Relaxed structures from a DFT study of these cases:
- Sn in place of one W atom in the top plane of the W(110) surface
- Sn in place of one W atom 2.2 Å below the W(110) surface
- Sn in place of one W atom 4.4 Å below the W(110) surface

They can include metastable forms, forms that only their symmetry keeps from distorting, and reference structures, such as a clean host or a free molecule. Many lattices were held, and may come from another functional. Learned potentials proposed many of the starting structures, and made any amorphous part.

A slab (1 Sn and 47 W atoms), relaxed in rev-vdW-DF2 with the first 16 atoms held:
48
Lattice="7.7703 0 0 -2.5901 7.3259 0 0 0 24.7" pbc="T T F"
W 0 0 5.5
W 2.59 0.916 5.5
W 5.18 1.831 5.5
W 0 2.747 5.5
W 2.59 3.663 5.5
W 5.18 4.579 5.5
W 0 5.494 5.5
W 2.59 6.41 5.5
W 3.885 0 7.743
W 6.475 0.916 7.743
W 1.295 1.831 7.743
W 3.885 2.747 7.743
W -1.295 3.663 7.743
W 1.295 4.579 7.743
W 3.885 5.494 7.743
W -1.295 6.41 7.743
W 0.001 -0.001 9.991
W 2.59 0.916 9.985
W 5.179 1.833 9.985
W 0 2.747 9.994
W 2.592 3.662 9.985
W 5.18 4.578 9.985
W -0.001 5.495 9.991
W 2.59 6.41 9.994
W 3.886 0.003 12.225
W 6.481 0.912 12.233
W 1.298 1.833 12.225
W 3.885 2.747 12.229
W 6.473 3.661 12.225
W 1.29 4.583 12.233
W 3.884 5.491 12.225
W -1.295 6.41 12.22
W 2.576 0.895 14.482
W 5.184 1.829 14.47
W 0 2.747 14.482
W 2.587 3.666 14.47
W 5.195 4.599 14.482
W -0.002 5.496 14.478
W 2.59 6.41 14.482
W -2.588 7.325 14.478
W 3.931 0.051 16.626
W 1.328 1.891 16.626
W 3.885 2.747 16.632
W 6.443 3.603 16.626
W 3.84 5.444 16.626
W 6.498 0.9 16.66
W 1.273 4.595 16.66
Sn -1.295 6.41 17.29

A slab (1 Sn and 47 W atoms), relaxed in rev-vdW-DF2 with the first 16 atoms held:
48
Lattice="7.7703 0 0 -2.5901 7.3259 0 0 0 24.7" pbc="T T F"
W 0 0 5.5
W 2.59 0.916 5.5
W 5.18 1.831 5.5
W 0 2.747 5.5
W 2.59 3.663 5.5
W 5.18 4.579 5.5
W 0 5.494 5.5
W 2.59 6.41 5.5
W 3.885 0 7.743
W 6.475 0.916 7.743
W 1.295 1.831 7.743
W 3.885 2.747 7.743
W -1.295 3.663 7.743
W 1.295 4.579 7.743
W 3.885 5.494 7.743
W -1.295 6.41 7.743
W 0.001 0.004 9.985
W 2.59 0.915 10.004
W 5.179 1.827 9.985
W 0.002 2.746 9.991
W 2.587 3.661 9.985
W 5.18 4.578 9.98
W 0.003 5.496 9.985
W 2.588 6.411 9.991
W 3.88 0.004 12.221
W 6.475 0.915 12.23
W 1.3 1.827 12.221
W 3.884 2.745 12.243
W -1.272 3.647 12.192
W 1.295 4.578 12.23
W 3.862 5.51 12.192
W -1.294 6.411 12.243
W 0.016 0.065 14.502
W 2.59 0.915 14.498
W 5.164 1.765 14.502
W -0.01 2.753 14.504
W 2.533 3.625 14.502
Sn 5.18 4.578 14.507
W 0.057 5.531 14.502
W 2.6 6.403 14.504
W 3.874 2.732 16.631
W -1.286 6.424 16.631
W 3.858 0.018 16.748
W 6.475 0.915 16.679
W 1.322 1.811 16.748
W -1.202 3.596 16.732
W 1.294 4.578 16.68
W 3.791 5.559 16.732

A slab (1 Sn and 47 W atoms), relaxed in rev-vdW-DF2 with the first 16 atoms held:
48
Lattice="7.7703 0 0 -2.5901 7.3259 0 0 0 24.7" pbc="T T F"
W 0 0 5.5
W 2.59 0.916 5.5
W 5.18 1.831 5.5
W 0 2.747 5.5
W 2.59 3.663 5.5
W 5.18 4.579 5.5
W 0 5.494 5.5
W 2.59 6.41 5.5
W 3.885 0 7.743
W 6.475 0.916 7.743
W 1.295 1.831 7.743
W 3.885 2.747 7.743
W -1.295 3.663 7.743
W 1.295 4.579 7.743
W 3.885 5.494 7.743
W -1.295 6.41 7.743
W 7.738 0.022 9.946
W 0.032 5.471 9.946
W 2.586 0.91 10.008
W 5.173 1.836 9.984
W 0 2.747 9.999
W 2.597 3.657 9.984
W 5.184 4.583 10.009
W 2.59 6.41 9.999
W 3.935 0.03 12.245
W 1.307 1.889 12.245
W 3.884 2.746 12.247
W 6.462 3.603 12.245
W 3.833 5.462 12.245
Sn -1.296 6.409 12.233
W 6.479 0.911 12.25
W 1.29 4.581 12.25
W 2.586 0.909 14.503
W 5.173 1.834 14.519
W -0.001 2.745 14.515
W 2.595 3.657 14.519
W 5.183 4.582 14.503
W 2.589 6.408 14.515
W 7.742 0.018 14.56
W 0.026 5.473 14.56
W 6.478 0.91 16.695
W 1.289 1.827 16.684
W 3.884 2.745 16.659
W -1.292 3.662 16.684
W 1.289 4.579 16.695
W 3.884 5.497 16.684
W -1.296 6.408 16.71
W 1.293 7.319 16.684
